Relaxed structures: In0.75Al0.25As0.75Sb0.25/GaSb on GaSb(001)

Each layer is strained to the substrate's lattice, and an alloy is one quasirandom cell.

A superlattice of the two layers (Al6As19Ga24In18Sb29), relaxed in r2SCAN:
96
Lattice="8.6394 0 0 0 8.6394 0 0 0 36.5388" pbc="T T T"
In 0.094 4.325 0.724
Al 4.211 4.326 0.695
Al 4.32 8.634 0.779
In 8.621 8.63 0.751
As 2.247 8.624 2.148
As 2.271 4.336 2.211
Sb 6.375 4.329 2.224
As 6.379 8.632 2.191
In 2.2 2.131 3.687
In 2.216 6.512 3.746
In 6.443 2.058 3.829
In 6.431 6.585 3.858
As 0.049 2.141 5.229
As 4.266 2.041 5.318
As 0.036 6.501 5.265
As 4.285 6.591 5.404
In 4.26 4.278 6.748
In 0.083 0.014 6.806
Al 4.223 0.037 6.754
In 0.07 4.309 6.767
As 2.291 0.026 8.249
Sb 6.356 0.118 8.344
As 2.188 4.303 8.339
Sb 6.46 4.208 8.438
In 2.31 6.518 9.777
In 2.221 2.128 9.859
In 6.309 6.507 9.974
Al 6.426 2.134 10.077
As 8.598 2.111 11.294
Sb 0.049 6.51 11.372
As 4.358 2.141 11.506
As 4.243 6.5 11.599
Al 4.223 4.299 12.835
Al 4.304 0.024 12.926
In 0.11 4.199 12.88
In 0.005 0.103 12.994
As 2.28 0.041 14.367
As 6.356 0.026 14.357
As 2.286 4.279 14.361
Sb 6.389 4.305 14.354
In 2.233 2.155 15.942
In 2.206 6.485 15.861
In 6.428 2.078 16.004
In 6.456 6.573 15.958
As 0.024 2.14 17.434
As 0.033 6.501 17.413
As 4.304 6.494 17.493
As 4.311 2.145 17.564
Ga 0.004 4.323 18.734
Ga 4.322 4.334 18.813
Ga 0.033 8.636 18.774
Ga 4.299 8.622 18.843
Sb 2.144 4.325 20.307
Sb 6.502 4.328 20.303
Sb 6.502 8.631 20.306
Sb 2.147 8.633 20.357
Ga 2.151 2.172 21.848
Ga 6.492 2.159 21.826
Ga 6.496 6.48 21.842
Ga 2.146 6.466 21.861
Sb 4.327 2.165 23.361
Sb 8.636 2.164 23.38
Sb 4.325 6.474 23.367
Sb 8.636 6.474 23.393
Ga 4.321 0.001 24.894
Ga 8.638 0.003 24.907
Ga 4.323 4.318 24.904
Ga 8.637 4.316 24.917
Sb 2.16 0.001 26.433
Sb 6.479 0.001 26.436
Sb 2.16 4.318 26.438
Sb 6.479 4.318 26.44
Ga 2.155 2.158 27.971
Ga 6.482 2.161 27.969
Ga 2.154 6.481 27.969
Ga 6.483 6.478 27.967
Sb 4.321 2.161 29.489
Sb 8.636 2.163 29.512
Sb 4.321 6.478 29.487
Sb 8.635 6.477 29.513
Ga 4.327 0 31.01
Ga 8.627 0.001 31.046
Ga 4.315 4.319 31.018
Ga 0.001 4.319 31.061
Sb 2.178 0.002 32.533
Sb 6.455 0.001 32.577
Sb 2.181 4.32 32.576
Sb 6.452 4.317 32.568
Ga 2.197 2.137 34.086
Ga 6.431 2.166 34.115
Ga 2.197 6.505 34.082
Ga 6.433 6.472 34.105
Sb 0.008 2.152 35.546
Sb 0.006 6.485 35.532
Sb 4.298 2.14 35.709
Sb 4.301 6.5 35.698
